Relaxed point defects in Au2Se3O10 (Cmc21)

Each is one defect in a periodic cell, named by the atoms that it adds and removes. Nearby atoms may have rearranged, and its site needn't be the most stable one. Unless it was free, the lattice is the bulk crystal's, which may come from another functional.

As in place of one Se atom (AsAu12O60Se17, charge -1), loosely relaxed in r2SCAN+rVV10:
90
Lattice="0 6.2934 -8.2692 8.3691 -3.1467 -8.2692 -8.3691 -3.1467 -8.2692" pbc="T T T"
Se 0 -0.831 -23.548
O 0.001 -1.83 -22.273
Au -2.637 -0.203 -20.624
As -0.001 0.945 -19.34
O -1.354 -0.187 -19.134
O 1.351 -0.191 -19.14
O 0.001 -4.499 -18.119
O -4.03 0.18 -18.05
O 4.03 0.179 -18.05
O 0.005 1.919 -17.992
O 0.001 -1.548 -16.728
Au -2.662 0.201 -16.578
Au 2.662 0.201 -16.579
O -2.596 2.172 -16.351
O -2.839 -1.754 -16.289
O 2.838 -1.754 -16.292
O -5.531 1.395 -16.265
O 5.529 1.393 -16.264
O 2.601 2.172 -16.349
Se 0.001 -0.868 -15.256
O -1.332 0.215 -15.083
O 1.333 0.215 -15.084
O -7.037 3.395 -15.094
O 7.035 3.393 -15.093
O -4.273 -3.334 -13.887
O 4.275 -3.333 -13.885
O 0.001 -1.808 -13.935
O -4.025 -0.179 -13.893
O 4.027 -0.178 -13.892
O -4.395 2.958 -13.894
O 4.397 2.956 -13.893
Se -2.732 2.876 -13.455
Se 2.734 2.873 -13.456
Se -2.607 -3.445 -13.363
Se 2.61 -3.445 -13.362
Se -5.696 -0.26 -13.417
Se 5.698 -0.258 -13.415
O -0.001 -4.717 -12.618
O 0.002 1.494 -12.616
Au -2.667 -0.21 -12.418
Au 2.67 -0.21 -12.416
Au -5.73 2.941 -12.356
O -2.59 4.101 -12.253
O 2.587 4.101 -12.257
O -2.524 -2.182 -12.201
O 2.525 -2.181 -12.201
O -5.842 0.953 -12.218
O 5.841 0.954 -12.213
O -2.862 -4.548 -12.055
O 2.864 -4.548 -12.054
O -5.517 -1.408 -12.125
O 5.521 -1.408 -12.124
O -2.853 1.743 -12.139
O 2.858 1.743 -12.136
Se 0.001 0.865 -11.121
O -1.329 -0.214 -10.925
O 1.331 -0.214 -10.925
O -4.322 -2.969 -9.779
O 4.321 -2.969 -9.78
O -4.007 0.174 -9.783
O 4.006 0.175 -9.783
O 0.001 1.847 -9.831
Se -2.648 -2.911 -9.294
Se 2.647 -2.914 -9.297
Se -5.681 0.254 -9.319
Se 5.68 0.254 -9.318
Se -2.678 3.404 -9.297
Se 2.679 3.404 -9.297
O -0.002 -1.448 -8.485
O 0 4.83 -8.507
Au -5.676 -2.941 -8.296
Au 5.674 -2.942 -8.295
Au -2.674 0.2 -8.283
Au 2.672 0.201 -8.285
O -5.787 -0.966 -8.113
O 5.787 -0.968 -8.115
O -2.571 2.177 -8.098
O 2.575 2.178 -8.095
O -2.814 -1.758 -7.997
O 2.807 -1.758 -8.002
Se -0.001 -0.843 -6.98
O -1.338 0.235 -6.788
O 1.336 0.235 -6.79
O -0.001 -1.832 -5.699
O 0.001 1.473 -4.365
Au -2.712 -0.218 -4.161
Au 2.716 -0.218 -4.163
Se 0.001 0.822 -2.877
O -1.331 -0.258 -2.702
O 1.334 -0.257 -2.702

As in place of one Se atom (AsAu12O60Se17, charge +1), loosely relaxed in r2SCAN+rVV10:
90
Lattice="0 6.2934 -8.2692 8.3691 -3.1467 -8.2692 -8.3691 -3.1467 -8.2692" pbc="T T T"
Se 0 -0.823 -23.51
O 0.002 -1.754 -22.182
O -1.462 -0.501 -19.071
O 1.459 -0.505 -19.074
O 0.001 1.908 -19.122
As 0 0.198 -18.601
O 0.001 -4.487 -18.079
O -4.131 0.206 -18.048
O 4.128 0.206 -18.048
O 0.004 1.611 -17.553
O -0.001 -1.069 -17.103
Au -2.787 0.245 -16.579
Au 2.786 0.246 -16.578
O -2.755 2.214 -16.358
O 2.757 2.214 -16.353
O -2.765 -1.723 -16.338
O 2.761 -1.722 -16.339
O -5.595 1.43 -16.274
O 5.592 1.429 -16.271
Se -0.001 -0.667 -15.434
O -1.332 0.339 -15.156
O 1.33 0.338 -15.156
O -7.05 3.425 -15.071
O 7.048 3.422 -15.068
O -0.002 -1.975 -14.502
O -4.011 -0.252 -13.964
O 4.011 -0.25 -13.961
O -4.418 2.987 -13.91
O 4.418 2.983 -13.91
Se -2.678 -3.444 -13.486
Se 2.677 -3.446 -13.485
Se -5.677 -0.303 -13.46
Se 5.678 -0.303 -13.459
Se -2.736 2.888 -13.45
Se 2.736 2.884 -13.449
O 0 1.391 -12.707
Au -2.672 -0.242 -12.467
Au 2.672 -0.243 -12.465
Au -5.723 2.891 -12.408
Au 5.722 2.89 -12.406
O -2.522 -2.215 -12.292
O 2.52 -2.215 -12.293
O -2.637 -4.583 -12.176
O 2.64 -4.582 -12.171
O -5.513 -1.435 -12.156
O 5.514 -1.435 -12.155
O -5.704 0.915 -12.25
O 5.706 0.914 -12.247
O -2.855 1.712 -12.186
O 2.855 1.712 -12.181
O -2.595 4.073 -12.215
O 2.592 4.073 -12.217
Se -0.001 0.821 -11.184
O -1.335 -0.254 -10.974
O 1.334 -0.255 -10.973
O -0.001 1.838 -9.923
O -4.394 -2.897 -9.812
O 4.393 -2.898 -9.81
O -3.962 0.247 -9.79
O 3.961 0.245 -9.789
Se -5.638 0.257 -9.364
Se 5.639 0.259 -9.365
Se -2.736 -2.862 -9.31
Se 2.735 -2.863 -9.306
Se -2.567 3.436 -9.292
Se 2.565 3.434 -9.292
O 0.001 -1.481 -8.475
O -0.001 4.806 -8.451
Au -5.714 -2.901 -8.298
Au 5.714 -2.902 -8.297
Au -2.643 0.237 -8.283
Au 2.641 0.237 -8.284
O -5.75 -0.928 -8.121
O 5.755 -0.928 -8.125
O -2.494 2.21 -8.091
O 2.496 2.21 -8.089
O -2.853 -1.717 -8.017
O 2.852 -1.716 -8.016
Se 0.001 -0.868 -6.97
O -1.332 0.215 -6.775
O 1.331 0.217 -6.774
O 0.002 -1.858 -5.688
O -4.013 -0.267 -5.625
O 4.012 -0.266 -5.628
O -0.001 1.487 -4.33
Au -2.679 -0.246 -4.138
Au 2.682 -0.247 -4.137
Se 0 0.839 -2.843
O -1.33 -0.249 -2.658
O 1.33 -0.247 -2.66

As in place of one Se atom (AsAu12O60Se17, charge +3), loosely relaxed in r2SCAN+rVV10:
90
Lattice="0 6.2934 -8.2692 8.3691 -3.1467 -8.2692 -8.3691 -3.1467 -8.2692" pbc="T T T"
Se 0.004 -0.793 -23.46
O 0.011 -1.667 -22.093
O -0.01 1.833 -19.289
O -1.484 -0.536 -19.083
O 1.486 -0.529 -19.085
As 0 0.106 -18.627
O -0.017 -4.504 -18.067
O -4.141 0.223 -18.048
O 4.142 0.23 -18.048
O 0.007 1.673 -17.775
O 0 -1.036 -17.116
Au -2.788 0.263 -16.592
Au 2.791 0.269 -16.589
O -2.735 2.229 -16.377
O 2.746 2.236 -16.37
O -2.763 -1.704 -16.344
O 2.757 -1.696 -16.345
O -5.599 1.455 -16.273
O 5.595 1.452 -16.268
Se 0.001 -0.628 -15.432
O -1.33 0.377 -15.176
O 1.33 0.382 -15.178
O 7.039 3.443 -15.05
O -7.047 3.461 -15.058
O 0.003 -1.949 -14.522
O -4 -0.303 -13.968
O 3.997 -0.298 -13.961
O -4.399 2.966 -13.918
O 4.397 2.97 -13.913
Se -2.66 -3.46 -13.489
Se 2.656 -3.457 -13.484
Se -5.672 -0.322 -13.471
Se 5.67 -0.325 -13.464
Se -2.713 2.876 -13.449
Se 2.711 2.879 -13.445
O -0.001 1.401 -12.696
Au -2.662 -0.268 -12.475
Au 2.659 -0.261 -12.469
Au -5.705 2.866 -12.424
Au 5.705 2.863 -12.421
O -2.539 -2.239 -12.285
O 2.538 -2.232 -12.281
O -5.634 0.902 -12.261
O 5.634 0.897 -12.252
O -2.595 -4.615 -12.182
O 2.603 -4.613 -12.175
O -5.521 -1.455 -12.164
O 5.519 -1.461 -12.161
O -2.837 1.684 -12.198
O 2.843 1.691 -12.192
O -2.623 4.052 -12.198
O 2.621 4.06 -12.197
Se -0.004 0.81 -11.181
O -1.332 -0.279 -10.984
O 1.337 -0.26 -10.972
O -0.015 1.802 -9.897
O -4.405 -2.876 -9.8
O 4.406 -2.874 -9.795
O -3.952 0.274 -9.776
O 3.952 0.255 -9.772
Se -5.636 0.272 -9.36
Se 5.638 0.27 -9.362
Se -2.74 -2.836 -9.32
Se 2.739 -2.83 -9.312
Se -2.552 3.445 -9.28
Se 2.554 3.45 -9.283
O 0.007 -1.505 -8.437
O -0.001 4.782 -8.378
Au -5.723 -2.878 -8.29
Au 5.719 -2.884 -8.285
Au -2.635 0.251 -8.276
Au 2.634 0.257 -8.274
O -5.731 -0.907 -8.108
O 5.738 -0.916 -8.114
O -2.517 2.224 -8.074
O 2.517 2.228 -8.074
O -2.85 -1.698 -8.018
O 2.853 -1.692 -8.012
Se 0.002 -0.859 -6.947
O -1.337 0.219 -6.763
O 1.33 0.237 -6.766
O 0.012 -1.813 -5.636
O -4.024 -0.31 -5.602
O 4.019 -0.315 -5.603
O -0.005 1.492 -4.327
Au -2.68 -0.271 -4.131
Au 2.682 -0.265 -4.126
Se -0.006 0.837 -2.843
O -1.329 -0.265 -2.661
O 1.333 -0.243 -2.655

As in place of one Se atom (AsAu12O60Se17, atomic moments summing to 0.8 μB), loosely relaxed in r2SCAN+rVV10:
90
Lattice="0 6.2934 -8.2692 8.3691 -3.1467 -8.2692 -8.3691 -3.1467 -8.2692" pbc="T T T"
Se 0.001 -0.859 -23.527
O 0.003 -1.83 -22.229
As 0.004 0.778 -19.366
O 1.365 -0.262 -19.19
O -1.368 -0.246 -19.18
O 0.016 1.995 -18.196
O 0.002 -4.481 -18.091
O -4.033 0.181 -18.045
O 4.035 0.18 -18.045
O 0.001 -1.508 -16.747
Au -2.683 0.199 -16.562
Au 2.682 0.2 -16.565
O -2.557 2.175 -16.385
O 2.561 2.176 -16.385
O -2.843 -1.756 -16.273
O 2.844 -1.754 -16.274
O -5.538 1.395 -16.261
O 5.534 1.394 -16.259
Se 0.001 -0.865 -15.256
O -1.329 0.221 -15.085
O 1.33 0.224 -15.086
O -7.044 3.377 -15.062
O 7.042 3.373 -15.059
O 0.003 -1.827 -13.952
O -4.34 -3.328 -13.909
O 4.341 -3.328 -13.906
O -4.012 -0.181 -13.909
O 4.016 -0.18 -13.908
O -4.348 2.968 -13.907
O 4.354 2.964 -13.907
Se -2.678 -3.416 -13.417
Se 2.679 -3.42 -13.415
Se -5.681 -0.263 -13.435
Se 5.685 -0.261 -13.432
Se -2.68 2.886 -13.443
Se 2.686 2.881 -13.442
O 0.003 -4.643 -12.56
O 0.002 1.485 -12.616
Au -2.669 -0.206 -12.421
Au 2.674 -0.208 -12.419
Au -5.673 2.933 -12.399
Au 5.674 2.935 -12.396
O -2.562 -2.183 -12.228
O 2.558 -2.185 -12.229
O -5.796 0.958 -12.235
O 5.8 0.96 -12.229
O -2.564 4.109 -12.242
O 2.564 4.108 -12.245
O -2.853 -4.547 -12.109
O 2.857 -4.55 -12.105
O -5.52 -1.402 -12.133
O 5.525 -1.401 -12.131
O -2.834 1.749 -12.137
O 2.839 1.747 -12.134
Se 0 0.855 -11.12
O -1.331 -0.227 -10.932
O 1.331 -0.227 -10.933
O -4.36 -2.968 -9.771
O 4.363 -2.967 -9.772
O -4.014 0.173 -9.775
O 4.015 0.173 -9.775
O 0.001 1.835 -9.829
Se -2.689 -2.886 -9.306
Se 2.691 -2.887 -9.308
Se -5.684 0.252 -9.305
Se 5.685 0.251 -9.304
Se -2.669 3.406 -9.295
Se 2.67 3.405 -9.295
O -0.002 -1.472 -8.489
O -0.001 4.803 -8.484
Au -5.694 -2.941 -8.277
Au 5.694 -2.942 -8.275
Au -2.672 0.202 -8.285
Au 2.672 0.204 -8.286
O -5.796 -0.966 -8.096
O 5.799 -0.967 -8.097
O -2.564 2.178 -8.098
O 2.57 2.179 -8.095
O -2.835 -1.754 -7.997
O 2.831 -1.754 -8
Se 0 -0.855 -6.987
O -1.333 0.226 -6.795
O 1.332 0.228 -6.797
O 0.001 -1.842 -5.703
O 0.001 1.492 -4.344
Au -2.679 -0.209 -4.155
Au 2.681 -0.21 -4.156
Se 0.001 0.846 -2.854
O -1.329 -0.238 -2.675
O 1.332 -0.237 -2.676

As in place of one Se atom (AsAu12O60Se17, charge +2, atomic moments summing to 0.9 μB), loosely relaxed in r2SCAN+rVV10:
90
Lattice="0 6.2934 -8.2692 8.3691 -3.1467 -8.2692 -8.3691 -3.1467 -8.2692" pbc="T T T"
Se 0.001 -0.825 -23.445
O 0.004 -1.694 -22.072
O -1.496 -0.492 -19.11
O 1.494 -0.494 -19.109
As -0.002 -0.079 -18.534
O 0.001 1.722 -18.206
O 0 -4.397 -18.091
O -4.131 0.184 -18.05
O 4.134 0.18 -18.049
O -0.003 -1.052 -17.035
Au -2.805 0.236 -16.577
Au 2.807 0.237 -16.577
O -2.648 2.205 -16.404
O 2.659 2.205 -16.4
O -2.783 -1.733 -16.328
O 2.775 -1.732 -16.332
O -5.571 1.417 -16.247
O 5.57 1.416 -16.244
Se 0 -0.611 -15.307
O -1.345 0.364 -15.134
O 1.341 0.37 -15.14
O -7.044 3.423 -15.041
O 7.044 3.42 -15.038
O 0.002 -1.969 -14.47
O -3.989 -0.261 -13.962
O 3.989 -0.264 -13.962
O -4.366 3.002 -13.925
O 4.366 3.002 -13.928
Se -2.693 -3.404 -13.51
Se 2.694 -3.406 -13.509
Se -5.656 -0.303 -13.458
Se 5.655 -0.302 -13.458
Se -2.687 2.909 -13.42
Se 2.688 2.908 -13.422
O -0.001 1.334 -12.735
Au -5.703 2.896 -12.47
Au 5.702 2.895 -12.473
Au -2.672 -0.23 -12.448
Au 2.671 -0.229 -12.449
O -2.529 -2.204 -12.285
O 2.524 -2.204 -12.288
O -5.64 0.934 -12.263
O 5.632 0.934 -12.261
O -2.567 -4.578 -12.226
O 2.579 -4.578 -12.22
O -2.836 1.729 -12.165
O 2.836 1.731 -12.165
O -2.594 4.091 -12.179
O 2.593 4.092 -12.182
O -5.504 -1.415 -12.138
O 5.509 -1.414 -12.138
O 0.007 -4.208 -11.25
Se 0 0.822 -11.188
O -1.334 -0.246 -10.952
O 1.337 -0.241 -10.95
O -0.002 1.888 -9.969
O -4.406 -2.928 -9.789
O 4.407 -2.924 -9.788
O -3.938 0.223 -9.773
O 3.94 0.22 -9.773
Se -5.614 0.234 -9.357
Se 5.615 0.236 -9.356
Se -2.747 -2.834 -9.318
Se 2.747 -2.836 -9.318
Se -2.563 3.425 -9.26
Se 2.565 3.422 -9.262
O -0.001 -1.517 -8.441
O 0.001 4.745 -8.359
Au -5.724 -2.919 -8.278
Au 5.725 -2.92 -8.276
Au -2.627 0.22 -8.26
Au 2.628 0.22 -8.262
O -5.753 -0.942 -8.114
O 5.762 -0.942 -8.116
O -2.481 2.195 -8.069
O 2.489 2.196 -8.068
O -2.871 -1.728 -7.995
O 2.867 -1.729 -7.997
Se 0.001 -0.892 -6.941
O -1.331 0.189 -6.742
O 1.33 0.194 -6.745
O 0.004 -1.879 -5.655
O -3.991 -0.268 -5.602
O 3.992 -0.271 -5.602
O 0 1.509 -4.331
Au -2.67 -0.227 -4.103
Au 2.67 -0.227 -4.104
Se 0 0.893 -2.829
O -1.324 -0.199 -2.624
O 1.328 -0.195 -2.622

Nb in place of one Se atom (Au12NbO60Se17, charge -1), loosely relaxed in r2SCAN+rVV10:
90
Lattice="0 6.2934 -8.2694 8.3689 -3.1467 -8.2694 -8.3689 -3.1467 -8.2694" pbc="T T T"
Se 0.018 -0.791 -23.509
O 0.084 -1.707 -22.174
O -3.01 1.627 -20.248
Nb -0.088 0.93 -19.361
O 1.454 -0.279 -19.237
O -1.56 -0.321 -19.042
O -0.018 -4.566 -18.093
O 4.063 0.26 -18.094
O -4.084 0.215 -18.007
O -0.052 2 -17.925
O 0.036 -1.443 -16.767
Au -2.687 0.252 -16.561
Au 2.7 0.275 -16.617
O 2.61 2.244 -16.376
O -2.793 -1.707 -16.274
O 2.873 -1.68 -16.343
O 5.53 1.447 -16.281
O -2.651 2.223 -16.341
O -5.555 1.472 -16.243
Se 0.027 -0.774 -15.289
O -1.296 0.316 -15.121
O 1.373 0.292 -15.118
O 7.025 3.392 -15.057
O -7.065 3.501 -15.121
O 0.028 -1.719 -13.972
O -4.305 2.889 -13.969
O -3.93 -0.329 -13.92
O 4.024 -0.246 -13.911
O 4.344 2.891 -13.912
O -4.198 -3.373 -13.815
Se 2.618 -3.396 -13.482
Se -2.657 2.8 -13.475
Se 2.68 2.826 -13.471
Se 5.693 -0.355 -13.428
Se -5.587 -0.322 -13.407
Se -2.488 -3.605 -13.269
O -0.46 -4.358 -12.611
O 0.037 1.444 -12.606
Au -5.661 2.878 -12.45
Au -2.589 -0.333 -12.428
Au 2.694 -0.241 -12.41
Au 5.595 2.833 -12.308
O 2.525 4.059 -12.289
O 2.518 -4.587 -12.224
O 2.589 -2.217 -12.234
O -5.6 0.911 -12.212
O 5.843 0.851 -12.231
O -2.791 1.634 -12.195
O -2.597 4.001 -12.232
O -2.398 -2.298 -12.137
O -5.466 -1.455 -12.105
O 5.509 -1.509 -12.144
O 2.844 1.709 -12.138
Se 0.032 0.822 -11.108
O -1.277 -0.279 -10.914
O 1.377 -0.239 -10.903
O -4.321 -2.889 -9.771
O 4.347 -2.879 -9.775
O -3.972 0.222 -9.812
O 0.007 1.816 -9.826
O 4.016 0.241 -9.735
Se -5.647 0.318 -9.364
Se -2.644 -2.87 -9.296
Se 2.68 -2.802 -9.28
Se 5.703 0.304 -9.304
Se -2.65 3.468 -9.317
Se 2.632 3.461 -9.253
O 0.063 -1.355 -8.481
O 0.005 4.795 -8.432
Au -5.682 -2.866 -8.301
Au 5.699 -2.888 -8.287
Au -2.645 0.258 -8.31
Au 2.697 0.269 -8.222
O -5.763 -0.889 -8.142
O 5.832 -0.917 -8.099
O -2.579 2.234 -8.122
O -2.757 -1.701 -8.01
O 2.869 -1.69 -7.958
O 2.538 2.245 -8.039
Se 0.011 -0.77 -6.969
O -1.314 0.326 -6.813
O 1.363 0.278 -6.722
O -0.053 -1.777 -5.703
O -4.065 -0.331 -5.616
O -0.01 1.448 -4.34
Au 2.747 -0.262 -4.156
Au -2.7 -0.319 -4.148
Se 0.006 0.771 -2.864
O -1.322 -0.33 -2.694
O 1.336 -0.294 -2.693

Nb in place of one Se atom (Au12NbO60Se17, charge +1), loosely relaxed in r2SCAN+rVV10:
90
Lattice="0 6.2934 -8.2694 8.3689 -3.1467 -8.2694 -8.3689 -3.1467 -8.2694" pbc="T T T"
Au -2.737 -0.111 -20.598
Se -0.08 0.964 -19.403
O 1.296 -0.067 -19.328
O -1.378 -0.143 -19.128
O 4.011 0.092 -18.082
O 0.018 1.915 -18.094
O -0.12 -4.448 -18.013
O -3.979 0.162 -17.88
O 0.085 -1.413 -17.025
Au 2.72 0.18 -16.561
Au -2.629 0.049 -16.417
O 2.571 2.142 -16.421
O 5.519 1.291 -16.331
O -2.782 -1.906 -16.239
O 2.858 -1.8 -16.173
O -2.505 2.032 -16.199
O -5.575 1.338 -16.131
Se 0.144 -1.016 -15.457
Se 8.298 2.186 -15.266
O 1.309 0.2 -15.128
O 6.938 3.224 -15.065
O -7.166 3.337 -15.047
O -1.263 -0.228 -14.909
O 0.512 -2.307 -14.479
Nb 2.6 -3.108 -14.018
O 8.347 1.205 -13.978
O -4.341 2.835 -13.967
O 4.009 0.044 -13.916
O -4.378 -3.183 -13.767
O -4.009 -0.166 -13.779
O 4.299 3.119 -13.828
Se 5.694 -0.103 -13.491
Se -2.694 2.917 -13.403
Se -2.719 -3.368 -13.306
Se 2.642 2.999 -13.335
Se -5.655 -0.201 -13.232
O 2.394 -4.59 -13.003
O -0.266 -4.676 -12.606
O 2.512 -1.948 -12.589
O 0.032 1.582 -12.55
Au -5.767 2.962 -12.57
Au 2.707 -0.024 -12.389
Au -2.638 -0.138 -12.319
O -2.782 4.217 -12.286
O -2.443 -2.115 -12.155
O 5.554 -1.302 -12.243
O 5.836 1.058 -12.237
O 2.447 4.226 -12.156
O -2.816 1.827 -12.051
O -2.982 -4.466 -11.986
O -5.66 1.058 -12.039
O 2.875 1.903 -12.002
O -5.478 -1.317 -11.919
Se 0.052 0.951 -11.054
O 1.364 -0.163 -10.916
O -1.292 -0.111 -10.839
O 4.336 -3.041 -9.852
O 3.999 0.171 -9.764
O 0.093 1.914 -9.752
O -4.051 0.024 -9.674
O -4.321 -3.054 -9.574
Se 2.682 -2.913 -9.351
Se -2.676 3.303 -9.359
Se 5.676 0.148 -9.32
Se -5.676 0.175 -9.205
Se 2.702 3.346 -9.177
Se -2.639 -3.045 -9.147
O 0.101 -1.582 -8.466
O -0.017 4.73 -8.502
Au 5.66 -3.046 -8.334
Au -2.607 0.104 -8.267
Au 2.71 0.147 -8.229
Au -5.709 -3.006 -8.131
O 5.746 -1.082 -8.123
O -2.595 2.088 -8.145
O 2.901 -1.814 -8.031
O 2.597 2.121 -7.98
O -2.709 -1.854 -7.881
O -5.806 -0.987 -7.881
Se 0.056 -0.942 -6.975
O -1.187 0.256 -6.892
O 1.431 0.06 -6.693
O -3.883 -0.002 -5.856
O -0.087 -1.898 -5.675
Au -2.67 -0.104 -4.286
O 0.061 1.576 -4.268
Au 2.655 -0.107 -4
Se -0.049 0.905 -2.795
O -1.396 -0.177 -2.73
O 1.296 -0.144 -2.53

Nb in place of one Se atom (Au12NbO60Se17, atomic moments summing to 0.8 μB), loosely relaxed in r2SCAN+rVV10:
90
Lattice="0 6.2934 -8.2694 8.3689 -3.1467 -8.2694 -8.3689 -3.1467 -8.2694" pbc="T T T"
Se 0.001 -0.784 -23.424
O 0.001 -1.676 -22.068
O -2.868 1.673 -20.369
O 2.886 1.67 -20.365
Nb 0.006 0.701 -19.301
O -1.563 -0.373 -19.147
O 1.572 -0.378 -19.145
O 0.001 -4.52 -18.066
O -4.097 0.236 -18.035
O 4.097 0.234 -18.029
O 0.008 2.09 -17.968
O 0.001 -1.256 -16.9
Au -2.72 0.26 -16.574
Au 2.722 0.26 -16.569
O -2.62 2.234 -16.383
O 2.631 2.234 -16.375
O -2.824 -1.7 -16.293
O 2.82 -1.7 -16.291
O -5.558 1.453 -16.231
O 5.559 1.453 -16.227
Se -0.001 -0.749 -15.347
O -1.332 0.323 -15.122
O 1.331 0.322 -15.119
O -7.034 3.446 -15.019
O 7.036 3.447 -15.018
O -0.004 -1.814 -14.13
O -3.977 -0.289 -13.944
O 3.978 -0.29 -13.94
O -4.261 2.923 -13.942
O 4.267 2.92 -13.94
Se -2.6 2.827 -13.464
Se 2.606 2.821 -13.462
Se -2.686 -3.506 -13.421
Se 2.688 -3.513 -13.418
Se -5.638 -0.338 -13.44
Se 5.639 -0.336 -13.435
O 0.003 1.433 -12.625
O 0.012 -4.601 -12.513
Au -2.642 -0.282 -12.448
Au 2.642 -0.285 -12.445
Au -5.548 2.85 -12.387
Au 5.556 2.852 -12.387
O -2.542 -2.259 -12.245
O 2.531 -2.264 -12.247
O -5.672 0.876 -12.233
O 5.671 0.878 -12.227
O -2.791 1.676 -12.173
O 2.798 1.673 -12.168
O -2.501 4.037 -12.241
O 2.503 4.034 -12.242
O -5.498 -1.481 -12.142
O 5.501 -1.478 -12.137
Se 0.001 0.807 -11.126
O -1.326 -0.281 -10.941
O 1.325 -0.283 -10.939
O -4.394 -2.901 -9.765
O 4.393 -2.897 -9.761
O -4.001 0.237 -9.773
O 3.999 0.232 -9.774
O 0 1.792 -9.84
Se -2.722 -2.829 -9.308
Se 2.72 -2.833 -9.306
Se -5.677 0.301 -9.321
Se 5.674 0.3 -9.322
Se -2.616 3.468 -9.26
Se 2.617 3.467 -9.262
O -0.006 -1.392 -8.507
Au -5.716 -2.883 -8.258
Au 5.718 -2.883 -8.257
Au -2.672 0.258 -8.272
Au 2.668 0.258 -8.276
O 0.001 4.798 -8.344
O -5.796 -0.906 -8.097
O 5.797 -0.906 -8.097
O -2.533 2.231 -8.07
O 2.541 2.232 -8.071
O -2.848 -1.699 -8
O 2.836 -1.698 -8.001
Se -0.001 -0.807 -6.994
O -1.337 0.264 -6.776
O 1.329 0.272 -6.784
O 0.004 -1.825 -5.734
O -4.013 -0.262 -5.626
O 4.015 -0.27 -5.629
O 0 1.469 -4.316
Au -2.66 -0.281 -4.146
Au 2.662 -0.284 -4.149
Se 0.001 0.812 -2.832
O -1.324 -0.279 -2.652
O 1.328 -0.277 -2.653

Mo in place of one Se atom (Au12MoO60Se17), loosely relaxed in r2SCAN+rVV10:
90
Lattice="0 6.2934 -8.2694 8.3689 -3.1467 -8.2694 -8.3689 -3.1467 -8.2694" pbc="T T T"
Se 0.001 -0.821 -23.468
O 0 -1.76 -22.146
Mo 0.003 0.797 -19.304
O -1.506 -0.276 -19.169
O 1.507 -0.282 -19.172
O 0 -4.488 -18.074
O -4.074 0.21 -18.035
O 4.074 0.211 -18.032
O 0.005 1.88 -17.967
O 0.001 -1.385 -16.837
Au -2.71 0.234 -16.561
Au 2.708 0.234 -16.561
O -2.585 2.207 -16.382
O 2.592 2.207 -16.377
O -2.845 -1.726 -16.282
O 2.842 -1.725 -16.281
O -5.546 1.425 -16.234
O 5.547 1.425 -16.233
Se 0.001 -0.803 -15.318
O -1.332 0.271 -15.106
O 1.333 0.271 -15.103
O -7.037 3.413 -15.037
O 7.039 3.412 -15.038
O -0.001 -1.818 -14.056
O -3.993 -0.243 -13.932
O 3.995 -0.24 -13.93
O -4.287 2.943 -13.94
O 4.289 2.941 -13.938
Se -2.624 2.855 -13.453
Se 2.625 2.851 -13.452
Se -2.699 -3.455 -13.437
Se 2.699 -3.457 -13.436
Se -5.655 -0.298 -13.435
Se 5.657 -0.294 -13.433
O -0.001 1.467 -12.613
O 0 -4.614 -12.502
Au -2.659 -0.247 -12.435
Au 2.66 -0.248 -12.434
Au -5.583 2.891 -12.409
Au 5.585 2.893 -12.406
O -2.561 -2.223 -12.246
O 2.562 -2.225 -12.247
O -5.708 0.92 -12.228
O 5.707 0.922 -12.222
O -2.807 1.712 -12.156
O 2.806 1.711 -12.154
O -2.523 4.073 -12.243
O 2.518 4.072 -12.246
O -2.877 -4.581 -12.127
O 2.876 -4.583 -12.125
O -5.511 -1.439 -12.135
O 5.517 -1.438 -12.135
Se 0 0.829 -11.119
O -1.329 -0.257 -10.94
O 1.326 -0.261 -10.943
O -4.376 -2.939 -9.764
O 4.376 -2.938 -9.763
O -4.002 0.204 -9.771
O 4 0.201 -9.77
O 0.002 1.804 -9.825
Se -2.704 -2.856 -9.305
Se 2.704 -2.858 -9.303
Se -5.675 0.28 -9.312
Se 5.673 0.279 -9.312
Se -2.635 3.441 -9.269
Se 2.637 3.44 -9.269
O 0.001 -1.442 -8.482
O 0.001 4.804 -8.409
Au -5.702 -2.911 -8.263
Au 5.702 -2.911 -8.262
Au -2.664 0.231 -8.278
Au 2.663 0.231 -8.277
O -5.798 -0.934 -8.099
O 5.799 -0.935 -8.1
O -2.541 2.206 -8.078
O 2.543 2.206 -8.077
O -2.84 -1.725 -7.997
O 2.84 -1.725 -7.996
Se 0 -0.829 -6.981
O -1.333 0.249 -6.781
O 1.333 0.249 -6.779
O -0.002 -1.82 -5.698
O -4.003 -0.219 -5.643
O 4.002 -0.218 -5.644
O 0.001 1.483 -4.324
Au -2.664 -0.245 -4.15
Au 2.665 -0.246 -4.15
Se 0 0.837 -2.834
O -1.328 -0.25 -2.657
O 1.33 -0.248 -2.656
